Relaxed structures: F-43m AlP(110) on F-43m AlAs(110)

2 cells of AlP(110) on 2 of AlAs(110), with [1-12] along [1-1-2]; the film is strained by +3.7% and +3.7% in the plane and −1.8% along its normal. The learned potential PET-MAD placed the film on the substrate, for up to three pairs of terminations. DFT then relaxed up to 6 Å on each side of the interface, with the rest of the substrate held and the rest of the film rigid, and the same atoms of each slab alone.

The interface (38 Al, 18 As and 20 P atoms), relaxed in r2SCAN+rVV10:
76
Lattice="4.0073 5.6672 0 -4.0073 5.6672 0 0 0 50.4" pbc="T T F"
As -2.008 4.08 7.538
As 2 4.08 7.538
Al -0.003 5.238 8.217
Al -0.003 10.905 8.217
Al -2.003 2.849 9.66
Al 2.004 2.849 9.66
As -0.001 1.425 9.773
As -0.001 7.093 9.773
As -2.003 4.222 11.737
As 2.005 4.222 11.737
Al 0.001 5.652 11.776
Al 0.001 11.32 11.776
As 0 1.417 13.759
Al -2.004 2.834 13.759
Al 2.004 2.834 13.759
As 0 7.084 13.759
Al 0 0 15.763
As -2.004 4.25 15.763
As 2.004 4.25 15.763
Al 0 5.667 15.763
As 0 1.417 17.767
Al -2.004 2.834 17.767
Al 2.004 2.834 17.767
As 0 7.084 17.767
Al 0 0 19.766
As -2.005 4.252 19.76
As 2.001 4.252 19.761
Al 0 5.668 19.768
As -0.002 1.415 21.765
Al -2.005 2.835 21.757
Al 2.003 2.833 21.757
As -0.001 7.082 21.767
Al -0.001 0.006 23.776
As -2.006 4.244 23.758
As 2.002 4.245 23.757
Al -0.002 5.673 23.778
P -0.006 1.405 25.7
P -0.003 7.073 25.7
Al -2.007 8.432 25.715
Al 2 8.435 25.717
P -2.01 4.235 27.591
P 1.998 4.233 27.589
Al -0.004 5.607 27.585
Al -0.005 11.276 27.587
P -0.007 1.401 29.474
P -0.007 7.066 29.472
Al -2.01 8.445 29.48
Al 1.997 8.445 29.481
P -2.012 4.23 31.367
P 1.995 4.23 31.367
Al -0.008 5.612 31.367
Al -0.008 11.279 31.367
P -0.008 1.396 33.265
P -0.008 7.064 33.265
Al -2.012 8.445 33.265
Al 1.996 8.445 33.265
P -2.012 4.23 35.163
P 1.995 4.23 35.163
Al -0.008 5.612 35.163
Al -0.008 11.279 35.163
P -0.008 1.396 37.061
P -0.008 7.064 37.061
Al -2.012 8.445 37.061
Al 1.996 8.445 37.061
Al -0.007 5.602 38.94
Al -0.007 11.269 38.94
P -2.012 4.208 38.967
P 1.996 4.209 38.967
P -0.01 1.406 40.858
P -0.01 7.073 40.858
Al -2.012 8.444 40.921
Al 1.995 8.444 40.921
Al -0.011 5.214 42.292
Al -0.01 10.881 42.292
P -2.014 4.134 42.862
P 1.993 4.134 42.862

The strained slab of F-43m AlP(110) alone (20 Al and 20 P atoms), relaxed in r2SCAN+rVV10:
40
Lattice="4.0073 5.6672 0 -4.0073 5.6672 0 0 0 30.72" pbc="T T F"
P -0.014 1.294 6.712
P -0.013 6.961 6.711
Al -2.016 8.043 7.282
Al 1.991 8.044 7.282
P -2.013 4.236 8.715
P 1.994 4.236 8.716
Al -0.007 5.608 8.654
Al -0.008 11.275 8.654
P -0.008 1.373 10.607
P -0.007 7.04 10.606
Al -2.009 8.434 10.636
Al 1.997 8.435 10.635
P -2.012 4.23 12.514
P 1.995 4.23 12.514
Al -0.008 5.612 12.514
Al -0.008 11.279 12.514
P -0.008 1.396 14.412
P -0.008 7.064 14.412
Al -2.012 8.445 14.412
Al 1.996 8.445 14.412
P -2.012 4.23 16.31
P 1.995 4.23 16.31
Al -0.008 5.612 16.31
Al -0.008 11.279 16.31
P -0.008 1.396 18.208
P -0.008 7.064 18.208
Al -2.012 8.445 18.207
Al 1.996 8.445 18.207
P -2.012 4.208 20.114
P 1.996 4.209 20.114
Al -0.007 5.602 20.087
Al -0.007 11.269 20.087
P -0.01 1.406 22.005
P -0.01 7.073 22.005
Al -2.012 8.444 22.067
Al 1.995 8.444 22.067
Al -0.011 5.214 23.439
Al -0.01 10.881 23.439
P -2.014 4.134 24.009
P 1.993 4.134 24.009
